Relaxed surfaces of Ca4LaBi3O (P4/mmm)

Miller indices refer to the conventional cell with roughly a = 4.7 Å, c = 11.6 Å. A slab's termination, or an adsorbate's site, needn't be the most stable one. Unless it was free, the lattice is the bulk crystal's, which may come from another functional.

A (001) slab (3 Bi, 4 Ca, 1 La and 1 O atoms), relaxed in r2SCAN with the first 5 atoms held:
9
Lattice="4.729 0 0 0 4.729 0 0 0 24.087" pbc="T T F"
Ca 0 0 10.973
Bi 2.365 2.365 11.277
O 0 0 13.62
Ca 2.365 0 13.62
Ca 0 2.365 13.62
Bi 0 0 7.74
La 2.365 2.365 7.963
Bi 2.365 2.365 15.993
Ca 0 0 16.166

A (110) slab (12 Bi, 16 Ca, 4 La and 4 O atoms), relaxed in r2SCAN:
36
Lattice="6.6879 0 0 0 11.6004 0 0 0 29.0157" pbc="T T F"
Ca 5.169 0 8.097
Bi 6.636 2.422 9.405
Bi 6.636 9.178 9.405
O 3.537 0 9.538
Bi 3.287 5.8 9.486
Ca 3.318 2.681 9.666
La 6.635 5.8 9.668
Ca 3.318 8.92 9.666
Ca 1.619 0 10.856
Ca 4.99 0 11.296
O 0.023 0 12.817
Ca 0.004 2.623 12.803
La 3.317 5.8 12.822
Ca 0.004 8.978 12.803
Bi 3.332 2.34 12.869
Bi 6.662 5.8 12.881
Bi 3.332 9.26 12.869
Ca 1.714 0 14.4
Ca 5.058 0 14.616
Bi 6.676 2.34 16.147
Bi 3.318 5.8 16.135
Bi 6.676 9.26 16.147
O 3.367 0 16.199
Ca 3.348 2.623 16.212
La 6.661 5.8 16.194
Ca 3.348 8.978 16.212
Ca 1.646 0 17.719
Ca 4.963 0 18.16
Ca 6.662 2.681 19.349
La 3.291 5.8 19.348
Ca 6.662 8.92 19.349
O 0.193 0 19.477
Bi 6.631 5.8 19.53
Bi 3.292 2.422 19.611
Bi 3.292 9.178 19.611
Ca 1.825 0 20.919

A (111) slab (24 Bi, 32 Ca, 8 La and 8 O atoms), relaxed in r2SCAN:
72
Lattice="12.5273 0 0 -3.5704 12.8904 0 0 0 28.4924" pbc="T T F"
O 0.38 0.111 8.2
Ca 2.399 0.674 8.431
Bi 1.171 3.975 8.486
Bi -0.51 10.09 8.484
Ca 0.904 7.19 8.753
Ca 11.68 1.461 9.196
Ca 9 11.209 9.193
Bi 5.336 1.483 9.417
Ca 10.753 4.625 9.531
La 4.33 4.657 9.538
Bi 3.704 7.96 9.478
Ca 9.839 8.011 9.531
La 2.562 11.131 9.55
Bi 7.704 5.609 10.208
Bi 5.859 12.031 10.268
Ca 8.154 2.237 10.511
Ca 6.44 8.749 10.532
O 10.479 2.918 10.897
O 8.752 9.347 10.914
Bi 1.264 0.356 11.71
Bi -0.573 6.775 11.679
Ca -1.024 10.169 11.746
Ca 0.798 3.65 11.757
Ca 10.749 1.225 12.525
Ca 8.076 10.945 12.535
La 4.429 1.23 12.595
La 2.727 7.692 12.638
Ca 9.8 4.441 12.668
Bi 3.637 4.48 12.685
Ca 8.923 7.671 12.674
Bi 1.845 10.917 12.701
Ca 4.774 11.74 13.488
Ca 6.537 5.271 13.557
Bi 7.672 2.124 13.692
Bi 5.901 8.574 13.693
O 7.183 12.402 14.222
O 8.945 5.944 14.271
Bi -0.5 3.332 14.801
Bi -2.3 9.772 14.799
Ca 0.635 0.185 14.936
Ca -1.172 6.606 15.004
Bi 3.535 0.976 15.807
Ca 9.899 1.015 15.824
Bi 1.756 7.429 15.791
Ca 7.206 10.676 15.818
La 2.743 4.227 15.897
La 0.874 10.654 15.854
Ca 8.95 4.231 15.968
Ca 8.053 7.402 15.958
Ca 6.373 1.806 16.735
Ca 4.625 8.178 16.747
Bi 5.907 5.101 16.783
Bi 4.174 11.572 16.813
O 9.22 2.538 17.596
O 7.377 8.999 17.578
Ca 11.545 3.219 17.982
Ca 9.688 9.598 17.96
Bi 10.27 6.316 18.225
Bi 8.425 12.738 18.285
La 1.039 7.216 18.942
La 2.842 0.799 18.955
Ca 8.946 0.831 18.961
Ca 6.29 10.336 18.962
Bi -0.102 10.387 19.014
Bi 1.836 3.974 19.076
Ca 8.019 3.996 19.297
Ca 7.128 7.137 19.299
Ca 2.697 11.156 19.739
Bi 6 1.482 20.007
Bi 4.111 8.257 20.009
Ca 4.773 4.783 20.061
O 6.791 5.345 20.293

A (103) slab (24 Bi, 32 Ca, 8 La and 8 O atoms), relaxed in r2SCAN:
72
Lattice="9.4581 0 0 0 18.326 0 0 0 27.6139" pbc="T T F"
Bi 0 6.182 7.615
Ca 0 16.434 7.939
Ca 4.729 1.267 8.64
Ca 0 1.789 8.743
Bi 2.382 11.34 9.022
Bi 7.076 11.34 9.022
Ca 2.58 14.594 9.223
Ca 6.878 14.594 9.223
Ca 0 9.168 9.342
O 0 14.899 9.399
Bi 2.264 17.982 9.356
Bi 7.194 17.982 9.356
La 2.168 5.497 9.738
La 7.29 5.497 9.738
O 4.729 14.746 9.715
Ca 4.729 9.516 10.284
Bi 4.729 3.612 10.62
Ca 0 12.832 10.561
Ca 4.729 12.758 10.747
Bi 0 3.616 11.162
Ca 0 16.264 11.308
Ca 4.729 16.321 11.264
Bi 2.333 7.744 11.953
Bi 7.125 7.744 11.953
Ca 2.258 11.034 12.23
Ca 7.2 11.034 12.23
O 4.729 10.995 12.373
La 2.401 1.831 12.451
La 7.057 1.831 12.451
O 0 11.226 12.608
Bi 2.354 14.382 12.631
Bi 7.105 14.382 12.631
Ca 4.729 5.615 13.325
Ca 0 5.75 13.475
Bi 0 0.015 13.791
Bi 4.729 0.006 13.823
Ca 4.729 9.133 13.823
Ca 0 9.214 13.791
Ca 4.729 12.598 14.138
Ca 0 12.733 14.289
Bi 2.375 3.965 14.982
Bi 7.083 3.965 14.982
O 4.729 7.121 15.006
O 0 7.352 15.241
La 2.328 16.516 15.163
La 7.13 16.516 15.163
Ca 2.471 7.313 15.384
Ca 6.987 7.313 15.384
Bi 2.396 10.603 15.661
Bi 7.062 10.603 15.661
Ca 0 2.027 16.35
Ca 4.729 2.083 16.306
Bi 4.729 14.731 16.452
Ca 0 5.589 16.867
Bi 0 14.735 16.994
Ca 4.729 5.515 17.053
Ca 0 8.831 17.33
O 0 3.601 17.899
La 2.561 12.85 17.876
La 6.897 12.85 17.876
O 4.729 3.448 18.215
Bi 2.465 0.365 18.258
Bi 6.993 0.365 18.258
Ca 4.729 9.179 18.272
Ca 2.149 3.753 18.391
Ca 7.309 3.753 18.391
Bi 2.347 7.008 18.592
Bi 7.111 7.008 18.592
Ca 4.729 16.558 18.871
Ca 0 17.08 18.974
Ca 4.729 1.913 19.675
Bi 4.729 12.165 19.999
